Relaxed structures from a DFT study of a C vacancy near the interface of SiO2 on 4H-SiC(11-20)

They can include metastable forms and reference structures, such as a clean host or a free molecule. Learned potentials proposed many of the starting structures, and made any amorphous part.

A periodic cell (C159H8O114Si212, charge -1, net moment 1 μB), relaxed in HSE06:
493
Lattice="10.6618 10.0772 0 -10.6618 10.0772 0 0.455 0.5969 26.1351" pbc="T T T"
C -2.541 12.181 0.535
C -4.194 9.507 0.606
C 6.398 9.517 0.635
Si -7.853 10.227 0.629
C -7.837 12.15 0.593
C 2.84 12.189 0.628
C 8.096 12.182 0.554
Si 4.57 5.199 0.732
C -6.104 7.074 0.662
C -0.722 7.129 0.746
C 4.555 7.088 0.678
Si -4.303 7.608 0.679
Si 6.336 7.621 0.685
Si 1.022 7.78 0.719
Si -2.47 10.266 0.705
Si 8.102 10.282 0.737
Si 4.572 15.261 0.742
Si 1.02 2.629 0.783
C 0.915 4.508 0.792
Si -0.768 5.3 0.821
C -9.578 9.512 0.762
Si 1.033 12.704 0.792
Si -4.316 12.796 0.778
Si 6.323 12.792 0.804
C 0.93 14.607 0.783
C -4.324 14.669 0.832
Si -0.738 15.429 0.804
C -0.61 17.3 0.758
C -4.333 4.583 0.851
Si 2.625 10.294 0.878
Si 1.176 17.746 0.905
Si -1.612 12.781 2.144
Si 0.128 0.166 2.234
Si -1.647 2.713 2.164
C 3.674 4.563 2.241
C -3.394 7.101 2.245
C 7.274 7.101 2.236
Si -1.605 7.767 2.233
C -6.967 9.614 2.194
C -1.547 9.653 2.199
C 9.013 9.653 2.244
Si -5.18 10.219 2.155
Si 0.382 10.155 2.16
Si 5.442 10.22 2.189
Si -6.962 12.753 2.185
Si 3.704 12.751 2.217
Si -1.616 17.844 2.249
C 0.118 2.046 2.274
C -1.649 4.59 2.306
Si -3.413 5.218 2.334
Si 1.896 5.215 2.255
C 1.93 7.109 2.29
Si -6.934 7.709 2.254
Si 3.688 7.724 2.256
C 3.695 9.615 2.283
C -5.194 12.11 2.259
C 0.142 12.103 2.267
C 5.463 12.109 2.29
C 3.687 14.634 2.263
C -1.628 14.687 2.279
Si 1.911 15.231 2.297
Si -3.406 15.293 2.32
C 1.99 17.105 2.381
C -4.269 9.616 3.717
C 6.366 9.611 3.745
Si -7.848 10.244 3.744
Si -2.471 10.265 3.723
C -7.862 12.137 3.739
C -2.514 12.159 3.72
C 8.134 12.153 3.742
Si 1.021 2.692 3.79
C -4.314 4.567 3.835
C 1.025 4.577 3.808
Si -0.746 5.217 3.814
Si 4.574 5.2 3.78
C -6.043 7.102 3.784
C -0.741 7.115 3.787
C 4.601 7.095 3.779
Si -4.273 7.732 3.771
Si 1.042 7.737 3.796
Si 6.371 7.727 3.771
C -9.623 9.605 3.767
C 1.07 9.61 3.833
Si 2.821 10.239 3.809
Si 8.129 10.264 3.776
C 2.804 12.135 3.768
Si 1.017 12.738 3.793
Si -4.297 12.751 3.78
Si 6.354 12.754 3.803
C -4.312 14.643 3.819
C 1.021 14.63 3.827
Si -0.745 15.282 3.811
Si 4.582 15.279 3.797
C -0.739 17.187 3.792
Si 1.042 17.793 3.829
Si 0.144 0.169 5.307
C 0.137 2.062 5.325
Si -1.638 2.693 5.298
C -1.637 4.579 5.341
C 3.692 4.569 5.319
Si -3.412 5.209 5.344
Si 1.92 5.207 5.33
C -3.399 7.104 5.317
C 1.929 7.095 5.338
C 7.256 7.101 5.315
Si -6.955 7.724 5.309
Si -1.625 7.735 5.311
Si 3.703 7.721 5.314
C -6.958 9.614 5.288
C -1.632 9.624 5.298
C 3.714 9.608 5.338
C 9.026 9.621 5.309
Si -5.175 10.242 5.272
Si 0.149 10.244 5.315
Si 5.477 10.239 5.303
C -5.19 12.133 5.313
C 0.133 12.135 5.335
C 5.469 12.133 5.334
Si -6.968 12.759 5.288
Si -1.637 12.765 5.289
Si 3.69 12.759 5.306
C -1.64 14.654 5.335
C 3.692 14.651 5.33
Si -3.416 15.281 5.336
Si 1.918 15.276 5.341
Si -1.633 17.807 5.319
C 1.93 17.174 5.353
C -6.068 7.101 6.843
C 4.593 7.096 6.849
Si -4.293 7.727 6.841
Si 6.365 7.724 6.846
C -9.631 9.616 6.849
C -4.301 9.615 6.828
C 6.367 9.613 6.845
Si -7.852 10.245 6.829
Si -2.524 10.248 6.829
Si 8.138 10.248 6.845
C -7.859 12.138 6.831
C -2.53 12.142 6.837
C 2.799 12.138 6.846
C 8.134 12.142 6.844
Si -4.306 12.761 6.85
Si 1.026 2.688 6.858
C -4.302 4.575 6.875
C 1.03 4.574 6.869
Si -0.743 5.21 6.861
Si 4.584 5.203 6.851
C -0.739 7.105 6.854
Si 1.038 7.727 6.858
C 1.029 9.615 6.866
Si 2.806 10.242 6.854
Si 1.022 12.761 6.864
Si 6.356 12.763 6.862
C -4.304 14.65 6.868
C 1.027 14.651 6.876
Si -0.747 15.284 6.86
Si 4.586 15.283 6.858
C -0.741 17.181 6.856
Si 1.035 17.803 6.868
C 0.133 2.065 8.403
Si -1.642 2.69 8.384
C -1.634 4.578 8.394
C 3.696 4.572 8.389
Si -3.408 5.209 8.396
Si 1.922 5.207 8.398
C -3.403 7.104 8.38
C 1.927 7.102 8.397
C 7.258 7.101 8.383
Si -6.96 7.724 8.371
Si -1.628 7.73 8.381
Si 3.702 7.723 8.376
C -6.97 9.613 8.372
C -1.642 9.619 8.377
C 3.693 9.611 8.392
C 9.024 9.617 8.383
Si -5.194 10.245 8.367
Si 0.135 10.246 8.392
Si 5.468 10.244 8.381
C -5.198 12.139 8.39
C 0.13 12.141 8.409
C 5.464 12.139 8.4
Si -6.975 12.761 8.368
Si -1.644 12.765 8.38
Si 3.686 12.761 8.378
C -1.636 14.653 8.392
C 3.695 14.651 8.394
Si -3.411 15.284 8.393
Si 1.92 15.283 8.402
C 1.926 17.18 8.399
Si -1.631 17.805 8.386
Si 0.137 20.326 8.385
Si 1.018 2.69 9.944
C -4.297 4.576 9.935
C 1.035 4.577 9.94
Si -0.739 5.21 9.918
Si 4.589 5.203 9.922
C -6.064 7.098 9.896
C -0.732 7.105 9.918
C 4.598 7.096 9.902
Si -4.289 7.728 9.907
Si 1.039 7.73 9.926
Si 6.372 7.727 9.913
C -9.643 9.622 9.927
C -4.311 9.618 9.911
C 1.018 9.621 9.935
C 6.353 9.617 9.921
Si -7.865 10.243 9.908
Si -2.535 10.247 9.908
Si 2.796 10.241 9.921
Si 8.129 10.247 9.914
C -7.87 12.135 9.898
C -2.539 12.142 9.921
C 2.79 12.134 9.906
C 8.124 12.142 9.923
Si -4.314 12.764 9.931
Si 1.016 12.765 9.948
Si 6.348 12.764 9.937
C -4.298 14.652 9.933
C 1.033 14.653 9.942
Si -0.741 15.285 9.918
Si 4.589 15.281 9.923
C -0.733 17.18 9.919
Si 1.037 17.807 9.926
C -3.376 7.105 11.436
C 7.285 7.105 11.442
Si -6.953 7.714 11.418
Si 3.71 7.713 11.426
C -6.98 9.604 11.447
C -1.652 9.623 11.447
C 9.011 9.623 11.45
Si -5.216 10.253 11.442
Si -6.991 12.758 11.426
Si 3.67 12.757 11.432
C 0.114 2.082 11.505
Si -1.656 2.692 11.457
C -1.624 4.58 11.451
C 3.7 4.563 11.458
Si -3.4 5.209 11.46
Si 1.934 5.211 11.471
C 1.935 7.105 11.458
Si -1.606 7.737 11.451
C 3.683 9.603 11.459
Si 0.124 10.259 11.47
Si 5.446 10.252 11.453
C -5.215 12.144 11.474
C 5.447 12.144 11.48
C 0.112 12.158 11.511
Si -1.657 12.768 11.456
C 3.699 14.639 11.458
C -1.625 14.656 11.451
Si -3.402 15.285 11.46
Si 1.933 15.287 11.471
C 1.934 17.181 11.455
Si -1.607 17.813 11.453
Si 0.124 20.337 11.464
C -6.008 7.037 12.887
C 4.654 7.037 12.898
Si -4.275 7.742 12.94
C -7.927 12.114 12.903
C 2.735 12.112 12.911
C -4.281 4.572 13.013
C 1.083 4.624 13.043
Si -0.709 5.234 12.961
Si 4.6 5.16 12.999
C -0.703 7.116 12.996
Si 1.078 7.746 13.006
Si 6.388 7.741 12.95
C -4.356 9.632 12.975
C 1.001 9.622 13.006
C 6.308 9.632 12.986
Si -7.896 10.234 12.976
Si -2.576 10.229 12.975
Si 2.768 10.233 12.988
Si 8.086 10.229 12.979
C -2.577 12.126 12.99
C 8.086 12.126 12.99
Si -4.331 12.766 13.029
Si 6.332 12.765 13.033
C -4.281 14.649 13.014
C 1.082 14.7 13.043
Si 4.6 15.237 12.996
Si -0.71 15.309 12.961
C -0.704 17.192 12.995
Si 1.076 17.823 13
C 1.001 19.699 12.998
Si 1.018 2.726 13.052
Si 1.017 12.802 13.059
Si -1.682 2.735 14.434
Si -6.805 7.687 14.377
Si 3.863 7.686 14.393
Si -7.093 12.675 14.423
Si 3.571 12.676 14.428
Si -1.684 12.811 14.436
C -1.625 4.615 14.469
Si -3.378 5.305 14.487
C -3.4 7.165 14.488
C 2.08 7.212 14.529
C 7.264 7.164 14.5
Si -1.641 7.705 14.514
C -6.949 9.528 14.472
C 3.716 9.528 14.486
C -1.674 9.561 14.457
C 8.991 9.56 14.457
Si 0.035 10.22 14.503
Si 10.698 10.223 14.496
C -1.625 14.691 14.47
Si -3.377 15.381 14.491
C 2.077 17.288 14.519
Si -1.638 17.781 14.516
C 0.063 2.044 14.581
C 3.725 4.5 14.582
Si 1.994 5.331 14.588
Si -5.219 10.227 14.559
Si 5.447 10.225 14.574
C -5.306 12.124 14.555
C 0.06 12.119 14.591
C 5.358 12.124 14.562
C 3.726 14.579 14.577
Si 1.994 15.408 14.585
H -2.169 9.936 15.359
H 8.499 9.936 15.361
H -7.784 12.162 15.622
H 2.879 12.169 15.629
O -5.909 7.272 15.713
O 4.761 7.273 15.73
O -4.234 5.016 15.848
O 0.961 5.069 15.814
O -0.965 6.929 15.839
O -7.604 9.482 15.78
O -4.466 9.473 15.812
O 3.058 9.482 15.793
O 6.203 9.47 15.827
O 0.964 15.141 15.812
O -0.958 17.004 15.839
O 0.564 19.55 15.846
Si -0.645 5.323 15.898
Si -4.377 7.828 15.948
O 0.561 9.468 15.852
O -5.189 12.771 15.853
O 5.474 12.777 15.857
O -4.234 15.088 15.851
Si -0.642 15.397 15.899
Si 1.784 18.492 15.944
O 0.343 2.444 15.966
Si 6.296 7.826 15.971
Si 1.784 8.414 15.957
O -2.206 12.426 15.96
O 8.466 12.423 15.959
O 0.333 12.515 15.98
Si -5.676 14.358 15.982
Si 4.985 14.365 15.978
Si -0.961 2.82 16.928
Si -0.976 12.896 16.936
O -1.053 4.437 17.203
O -1.054 14.514 17.205
O 1.648 17.7 17.333
O 4.354 4.598 17.421
O -3.758 7.499 17.409
O 6.929 7.498 17.434
O 1.656 7.632 17.354
O 4.342 14.688 17.41
O -0.942 2.093 18.332
O -0.982 12.174 18.345
Si -3.563 8.124 18.899
Si 7.133 8.122 18.93
Si 1.687 17.867 18.935
Si 1.687 7.82 18.956
O -2.122 8.868 18.974
O 8.568 8.882 18.999
Si -6.129 14.372 18.99
Si 4.501 14.368 18.977
O 5.82 9.042 19.145
O -4.865 9.059 19.134
O -7.409 8.052 19.229
O 3.25 8.095 19.254
O 0.557 8.919 19.335
O -6.646 12.896 19.301
O 3.873 12.941 19.289
O 6.063 14.349 19.349
O 0.581 18.978 19.34
O -4.57 14.446 19.377
O -6.993 10.444 19.626
O 3.75 10.485 19.613
O 1.374 6.503 19.849
O 1.356 16.533 19.799
Si -1.329 2.137 19.896
O 3.703 5.337 19.876
Si -6.306 9.032 19.861
Si 4.381 9.053 19.872
Si -1.371 12.207 19.91
O 3.724 15.444 19.869
Si -0.895 9.207 19.996
Si -0.857 19.298 20.011
O -3.563 7.053 20.094
O 7.778 12.547 20.105
O -2.914 12.585 20.13
O 7.16 7.093 20.166
O 1.717 2.049 20.257
Si -7.363 11.841 20.259
Si 3.267 11.837 20.265
O 1.669 12.014 20.293
O -1.047 10.739 20.444
O 9.69 10.759 20.443
Si 6.853 13.749 20.626
O -0.494 3.226 20.739
Si -3.812 13.807 20.657
Si 2.45 5.745 20.807
O -0.511 13.272 20.759
Si 2.428 15.784 20.768
Si 0.99 3.02 21.324
O -2.981 4.87 21.299
Si 0.973 13.041 21.331
O 1.729 4.448 21.424
O -1.002 8.397 21.376
O -6.113 8.651 21.416
O 4.566 8.7 21.432
O 1.746 14.457 21.364
O -2.971 14.975 21.363
O -0.953 18.524 21.413
Si -3.591 6.338 21.541
Si -3.519 16.465 21.624
O 5.824 13.26 21.741
O -6.939 11.858 21.811
O 3.702 11.883 21.815
O -4.873 13.329 21.75
O 3.017 6.654 22.025
O 2.94 16.709 21.999
O -5.109 6.323 22.109
O 5.64 6.447 22.231
Si -6.32 7.364 22.376
Si 4.377 7.446 22.436
O -2.7 7.031 22.679
Si -5.668 12.3 22.685
Si 4.991 12.276 22.688
O -2.547 17.098 22.742
O 1.025 2.327 22.792
Si -1.765 8.333 22.793
O 1.011 12.381 22.811
Si -1.683 18.454 22.845
O -4.759 11.032 23.019
O 5.863 10.98 23.028
O -2.69 9.606 23.116
O 7.967 9.585 23.167
O -6.293 7.871 23.904
O 4.337 8.024 23.941
Si -3.458 10.76 23.94
O -2.57 12.117 23.946
O -0.677 8.137 23.958
Si 7.151 10.727 23.971
O 8.03 12.087 23.996
O -6.145 13 24.042
O 4.549 12.996 24.048
O -0.533 18.376 23.984
O -0.646 3.721 24.053
O -0.585 13.832 24.123
Si 0.85 3.131 24.185
Si 0.884 13.174 24.211
O 2.21 4.026 24.367
O 2.239 14.072 24.381
O -3.095 4.539 24.462
O -3.044 14.635 24.464
Si -2.035 3.291 24.791
Si -1.999 13.377 24.789
Si 3.629 3.676 25.143
Si 3.659 13.733 25.162
Si -6.703 8.339 25.388
Si -0.438 8.845 25.386
O 6.419 10.43 25.418
O -4.148 10.461 25.398
Si -0.365 19.057 25.433
O 4.327 5.091 25.548
Si -2.9 5.756 25.544
O -3.201 7.378 25.493
O 7.448 7.41 25.492
Si 3.88 8.343 25.462
O -6.787 9.976 25.49
O -1.439 10.129 25.488
Si -2.887 15.868 25.535
O 0.761 2.445 25.65
O 1.025 9.474 25.589
O 9.134 10.103 25.553
O 4.325 15.173 25.552
O 0.96 20.031 25.559
O -1.302 5.533 25.721
O 3.585 9.946 25.74
O 0.823 12.445 25.659
H -4.633 12.962 25.744
O -1.279 15.735 25.702
O 2.471 17.819 25.721
O 2.498 7.561 25.78
H 6.006 12.947 25.776
H 1.866 5.521 26.049
H 1.911 15.604 26.05

A periodic cell (C159H8O114Si212, charge -2), relaxed in HSE06:
493
Lattice="10.6618 10.0772 0 -10.6618 10.0772 0 0.455 0.5969 26.1351" pbc="T T T"
C -2.543 12.178 0.532
C -4.209 9.51 0.605
C 6.407 9.518 0.637
Si -7.854 10.229 0.631
C -7.837 12.151 0.595
C 2.876 12.232 0.617
C 8.1 12.184 0.555
Si 4.566 5.207 0.734
C -6.103 7.081 0.665
C -0.746 7.138 0.738
C 4.547 7.093 0.68
Si -4.301 7.612 0.684
Si 6.328 7.621 0.686
Si -2.481 10.255 0.709
Si 8.106 10.284 0.739
Si 4.576 15.272 0.742
Si 1.022 2.641 0.786
C 0.922 4.517 0.794
Si -0.759 5.322 0.817
Si 0.963 7.923 0.831
C -9.577 9.512 0.763
Si 1.049 12.687 0.803
Si -4.314 12.796 0.78
Si 6.326 12.793 0.807
C 0.933 14.602 0.786
C -4.326 14.671 0.834
Si -0.734 15.423 0.806
C -0.609 17.299 0.758
C -4.332 4.583 0.854
Si 2.642 10.341 0.888
Si 1.177 17.745 0.907
Si 0.453 10.035 2.088
Si -1.597 12.767 2.139
Si 0.13 0.168 2.235
Si -1.642 2.721 2.163
C 3.679 4.554 2.243
C 7.273 7.102 2.237
Si -1.611 7.78 2.227
C -6.97 9.615 2.197
C -1.578 9.656 2.201
C 9.017 9.653 2.245
Si -5.181 10.218 2.158
Si 5.45 10.216 2.193
Si -6.956 12.752 2.187
Si 3.716 12.762 2.213
Si -1.617 17.843 2.248
C 0.121 2.048 2.275
C -1.644 4.596 2.305
Si -3.41 5.222 2.336
Si 1.902 5.219 2.266
C -3.403 7.1 2.251
C 1.947 7.074 2.334
Si -6.934 7.712 2.257
Si 3.679 7.719 2.264
C 3.718 9.611 2.286
C -5.192 12.107 2.261
C 0.144 12.075 2.257
C 5.473 12.109 2.294
C 3.693 14.644 2.265
C -1.629 14.683 2.278
Si 1.912 15.228 2.296
Si -3.404 15.292 2.32
C 1.991 17.105 2.383
C -4.277 9.617 3.725
Si -7.848 10.245 3.746
Si -2.473 10.263 3.712
C -7.861 12.135 3.742
C -2.513 12.159 3.721
C 8.14 12.155 3.744
Si 1.022 2.693 3.792
C -4.311 4.568 3.838
C 1.024 4.57 3.815
Si -0.742 5.222 3.811
Si 4.575 5.2 3.779
C -6.045 7.104 3.789
C -0.74 7.118 3.786
C 4.609 7.093 3.787
Si -4.275 7.735 3.773
Si 1.05 7.734 3.797
Si 6.374 7.727 3.772
C -9.623 9.605 3.77
C 1.087 9.602 3.83
C 6.378 9.611 3.75
Si 2.823 10.238 3.792
Si 8.135 10.265 3.777
C 2.809 12.136 3.76
Si -4.293 12.75 3.779
Si 1.012 12.717 3.773
Si 6.359 12.755 3.804
C -4.311 14.642 3.82
C 1.022 14.622 3.825
Si -0.743 15.276 3.807
Si 4.584 15.283 3.797
C -0.739 17.185 3.793
Si 1.042 17.791 3.829
C 0.139 2.058 5.329
Si -1.635 2.694 5.297
C -1.635 4.579 5.342
C 3.694 4.567 5.321
Si -3.409 5.21 5.343
Si 1.921 5.208 5.33
C -3.398 7.104 5.319
C 7.261 7.099 5.318
Si -6.957 7.724 5.309
Si -1.621 7.737 5.305
Si 3.703 7.72 5.313
C -6.962 9.613 5.293
C -1.631 9.625 5.294
C 3.719 9.608 5.336
C 9.031 9.62 5.312
Si -10.516 10.245 5.309
Si -5.178 10.241 5.272
Si 0.156 10.24 5.294
Si 5.479 10.237 5.301
C -5.19 12.133 5.315
C 0.133 12.132 5.332
C 5.471 12.132 5.335
Si -6.967 12.759 5.287
Si -1.634 12.761 5.284
Si 3.69 12.756 5.298
C 3.694 14.649 5.33
C -1.638 14.652 5.335
Si -3.414 15.28 5.334
Si 1.918 15.27 5.335
Si -1.631 17.805 5.319
C 1.932 7.09 5.354
C 1.929 17.171 5.354
Si 4.585 5.203 6.849
C -6.068 7.1 6.845
Si -4.292 7.728 6.838
Si 6.367 7.723 6.845
C -4.3 9.615 6.83
C 6.37 9.612 6.848
Si -7.853 10.244 6.829
Si -2.521 10.247 6.821
Si 2.807 10.239 6.844
Si 8.14 10.247 6.844
C -7.859 12.137 6.833
C -2.53 12.141 6.837
C 2.8 12.136 6.843
C 8.135 12.141 6.845
Si -4.304 12.76 6.847
Si 1.027 2.687 6.858
C -4.302 4.574 6.876
C 1.031 4.572 6.873
Si -0.742 5.211 6.859
C -0.738 7.105 6.856
C 4.596 7.095 6.852
Si 1.04 7.727 6.858
C -9.63 9.614 6.853
C 1.03 9.615 6.861
Si 1.022 12.757 6.855
Si 6.357 12.762 6.859
C -4.302 14.649 6.869
C 1.028 14.648 6.875
Si -0.745 15.281 6.857
Si 4.586 15.282 6.855
C -0.739 17.179 6.859
Si 1.036 17.801 6.866
C 0.133 2.063 8.405
Si -1.641 2.69 8.382
C -1.633 4.577 8.395
C 3.697 4.571 8.391
Si -3.408 5.209 8.394
Si 1.923 5.207 8.396
C -3.402 7.103 8.381
C 1.928 7.102 8.403
C 7.26 7.1 8.385
Si -6.959 7.723 8.369
Si -1.627 7.73 8.378
Si 3.703 7.722 8.374
C -6.969 9.612 8.374
C -1.641 9.618 8.376
C 3.694 9.611 8.391
C 9.026 9.616 8.385
Si -5.192 10.244 8.364
Si 0.137 10.245 8.383
Si 5.468 10.242 8.378
C -5.197 12.138 8.391
C 0.131 12.14 8.407
C 5.464 12.138 8.4
Si -6.974 12.761 8.367
Si -1.643 12.763 8.376
Si 3.685 12.759 8.372
C 3.696 14.649 8.393
C -1.635 14.652 8.392
Si -3.409 15.283 8.391
Si 1.921 15.281 8.398
C 1.928 17.178 8.4
Si -1.629 17.804 8.384
Si 0.138 20.325 8.384
Si 1.019 2.69 9.942
C -4.297 4.575 9.935
C 1.035 4.577 9.942
Si -0.739 5.21 9.916
Si 4.59 5.203 9.919
C -6.063 7.097 9.896
C -0.732 7.104 9.919
C 4.599 7.096 9.904
Si -4.289 7.727 9.905
Si 1.04 7.73 9.925
Si 6.372 7.726 9.911
C -9.642 9.621 9.928
C -4.31 9.617 9.912
C 1.018 9.621 9.934
C 6.354 9.616 9.922
Si -7.864 10.242 9.906
Si -2.533 10.246 9.904
Si 2.796 10.24 9.916
Si 8.129 10.246 9.912
C -7.87 12.134 9.899
C -2.538 12.141 9.921
C 2.791 12.133 9.905
C 8.124 12.142 9.924
Si -4.313 12.763 9.928
Si 1.016 12.764 9.944
Si 6.348 12.763 9.934
C -4.297 14.652 9.933
C 1.033 14.652 9.941
Si -0.741 15.284 9.915
Si 4.59 15.28 9.92
C -0.732 17.179 9.92
Si 1.038 17.806 9.924
C -3.375 7.105 11.436
C 7.286 7.104 11.444
Si -6.953 7.713 11.416
Si -1.605 7.736 11.448
Si 3.71 7.712 11.425
C -6.979 9.603 11.447
C -1.651 9.623 11.447
C 9.012 9.622 11.45
Si -5.215 10.252 11.44
Si -6.99 12.758 11.424
Si 3.67 12.756 11.428
C 0.114 2.081 11.505
Si -1.656 2.692 11.455
C -1.623 4.579 11.452
C 3.7 4.562 11.458
Si -3.4 5.208 11.457
Si 1.934 5.211 11.47
C 1.935 7.104 11.46
C 3.683 9.603 11.458
Si 0.124 10.258 11.466
Si 5.446 10.251 11.45
C -5.214 12.144 11.475
C 5.447 12.143 11.48
C 0.113 12.157 11.511
Si -1.657 12.767 11.454
C 3.699 14.639 11.457
C -1.625 14.655 11.451
Si -3.401 15.284 11.458
Si 1.933 15.286 11.468
C 1.935 17.18 11.455
Si -1.607 17.812 11.451
Si 0.124 20.336 11.462
C -6.008 7.036 12.886
C 4.655 7.036 12.899
Si -4.275 7.741 12.938
C -7.926 12.113 12.903
C 2.735 12.112 12.909
Si 1.019 2.726 13.049
C -4.281 4.571 13.013
C 1.084 4.624 13.044
Si -0.709 5.233 12.96
Si 4.601 5.159 12.998
C -0.703 7.115 12.996
Si 1.078 7.746 13.005
Si 6.388 7.74 12.95
C -4.355 9.632 12.975
C 1.001 9.622 13.005
C 6.308 9.631 12.986
Si -7.895 10.234 12.974
Si -2.576 10.228 12.973
Si 2.768 10.232 12.985
Si 8.086 10.228 12.977
C -2.576 12.126 12.989
C 8.086 12.125 12.991
Si -4.331 12.765 13.027
Si 6.331 12.765 13.031
C -4.281 14.649 13.014
C 1.082 14.699 13.042
Si 4.6 15.237 12.993
Si -0.71 15.309 12.959
C -0.704 17.191 12.995
Si 1.076 17.822 12.998
C 1.002 19.698 12.998
Si 1.017 12.801 13.057
Si -1.681 2.734 14.433
Si -6.805 7.687 14.375
Si 3.862 7.686 14.392
Si -7.092 12.675 14.422
Si 3.571 12.676 14.425
Si -1.684 12.811 14.434
C -1.626 4.615 14.469
Si -3.379 5.305 14.486
C -3.401 7.164 14.487
C 2.08 7.212 14.53
C 7.264 7.164 14.502
Si -1.641 7.705 14.512
C -6.948 9.528 14.471
C 3.716 9.528 14.485
C -1.674 9.56 14.456
C 8.991 9.559 14.457
Si 0.035 10.22 14.501
Si 10.699 10.222 14.493
C -1.625 14.691 14.469
Si -3.377 15.38 14.49
C 2.077 17.288 14.519
Si -1.638 17.78 14.515
C 0.064 2.044 14.578
C 3.725 4.5 14.582
Si 1.994 5.331 14.587
Si -5.219 10.226 14.557
Si 5.447 10.225 14.572
C -5.306 12.123 14.554
C 0.059 12.118 14.591
C 5.358 12.124 14.561
C 3.725 14.579 14.575
Si 1.994 15.407 14.582
H -2.169 9.936 15.358
H 8.5 9.936 15.361
H -7.782 12.162 15.622
H 2.88 12.171 15.627
O -5.91 7.272 15.711
O 4.76 7.273 15.73
O -4.236 5.016 15.847
O 0.961 5.07 15.814
O -0.966 6.928 15.84
O -7.603 9.482 15.779
O -4.467 9.472 15.811
O 3.058 9.483 15.792
O 6.202 9.47 15.827
O 0.964 15.14 15.811
O -0.958 17.003 15.839
O 0.565 19.552 15.845
Si -0.645 5.322 15.898
Si -4.378 7.828 15.945
O 0.561 9.468 15.852
O -5.189 12.77 15.853
O 5.474 12.778 15.856
O -4.234 15.087 15.851
Si -0.642 15.396 15.897
Si 1.784 18.492 15.941
O 0.348 2.445 15.962
Si 6.294 7.826 15.973
Si 1.785 8.414 15.957
O -2.207 12.427 15.959
O 8.471 12.421 15.961
O 0.331 12.514 15.981
Si -5.676 14.357 15.982
Si 4.983 14.365 15.975
Si -0.954 2.819 16.926
Si -0.978 12.896 16.936
O -1.051 4.435 17.203
O -1.055 14.515 17.203
O 1.643 17.702 17.331
O 4.355 4.598 17.421
O -3.758 7.497 17.404
O 6.92 7.497 17.439
O 1.659 7.636 17.356
O 4.334 14.69 17.404
O -0.921 2.091 18.33
O -0.989 12.177 18.345
Si -3.568 8.123 18.895
Si 7.121 8.118 18.939
Si 1.678 17.875 18.933
Si 1.678 7.827 18.959
O -2.131 8.873 18.97
O 8.557 8.877 19.005
Si -6.133 14.383 18.993
Si 4.494 14.379 18.973
O -4.872 9.058 19.123
O -7.422 8.071 19.226
O 5.809 9.038 19.155
O 3.235 8.12 19.265
O 0.543 8.922 19.329
O -6.67 12.917 19.312
O 3.854 12.96 19.295
O 6.058 14.353 19.335
O 0.567 18.982 19.334
O -4.574 14.444 19.378
O -6.975 10.46 19.62
O 3.772 10.505 19.626
O 1.37 6.506 19.848
O 1.351 16.541 19.796
Si -1.325 2.14 19.891
O 3.708 5.364 19.868
Si -6.308 9.039 19.859
Si 4.375 9.062 19.891
Si -1.374 12.212 19.913
O 3.725 15.467 19.858
Si -0.906 9.21 19.997
Si -0.868 19.298 20.014
O -3.572 7.053 20.087
O -2.915 12.595 20.135
O 7.783 12.56 20.075
O 7.143 7.091 20.176
O 1.71 2.03 20.267
Si -7.365 11.845 20.268
Si 3.267 11.849 20.278
O 1.667 12.01 20.299
O -1.054 10.743 20.444
O 9.676 10.76 20.441
Si 6.854 13.754 20.61
O -0.491 3.225 20.739
Si -3.819 13.811 20.665
Si 2.45 5.75 20.804
O -0.509 13.277 20.755
Si 2.427 15.793 20.763
Si 0.992 3.014 21.328
O -2.985 4.875 21.285
Si 0.974 13.045 21.332
O 1.75 14.46 21.346
O 1.741 4.44 21.404
O -1.014 8.393 21.37
O -6.114 8.653 21.411
O 4.551 8.706 21.449
O -2.988 14.983 21.375
O -0.956 18.526 21.416
Si -3.6 6.339 21.537
Si -3.537 16.473 21.64
O -4.884 13.33 21.749
O 5.829 13.253 21.72
O -6.939 11.854 21.817
O 3.699 11.904 21.826
O 3.005 6.656 22.026
O 2.934 16.719 21.994
O -5.12 6.322 22.1
O 5.626 6.465 22.255
Si -6.324 7.369 22.378
Si 4.354 7.457 22.465
O -2.712 7.033 22.673
Si -5.667 12.297 22.694
Si 4.995 12.294 22.694
O -2.554 17.109 22.745
O 1.027 2.33 22.796
Si -1.773 8.332 22.794
O 1.015 12.395 22.811
Si -1.688 18.462 22.851
O -4.753 11.034 23.022
O 5.863 10.995 23.035
O -2.699 9.607 23.1
O 7.966 9.598 23.163
O -6.297 7.88 23.901
O -2.572 12.12 23.944
O -0.643 3.725 24.047
O 4.283 8.027 23.965
O -0.69 8.126 23.953
Si 7.155 10.74 23.977
Si -3.451 10.757 23.951
O 8.037 12.098 23.994
O -6.148 13.002 24.045
O 4.569 13.043 24.038
O -0.534 18.381 23.984
O -0.582 13.833 24.123
Si 0.851 3.137 24.19
Si 0.895 13.188 24.216
O 2.212 4.028 24.364
O 2.249 14.091 24.367
O -3.094 4.545 24.46
O -3.04 14.636 24.465
Si -2.03 3.302 24.796
Si -1.994 13.374 24.795
Si 3.629 3.68 25.149
Si 3.671 13.768 25.16
Si -6.702 8.342 25.392
Si -0.441 8.851 25.377
O 6.431 10.439 25.421
O -4.168 10.456 25.395
Si -0.364 19.059 25.438
O 4.324 5.096 25.547
O -3.206 7.375 25.496
O 7.448 7.409 25.493
Si 3.837 8.384 25.493
O -6.792 9.979 25.49
O -1.492 10.109 25.475
O 4.331 15.217 25.535
Si -2.886 15.867 25.54
Si -2.896 5.757 25.55
O 0.983 9.533 25.559
O 9.14 10.109 25.552
O 0.961 20.033 25.559
O 0.763 2.451 25.653
O -1.3 5.516 25.727
O 3.612 9.999 25.737
O 0.841 12.454 25.653
H -4.638 12.965 25.749
O -1.276 15.738 25.703
O 2.471 17.821 25.721
H 6.011 12.946 25.779
O 2.452 7.66 25.865
H 1.879 5.548 26.063
H 1.914 15.601 26.053
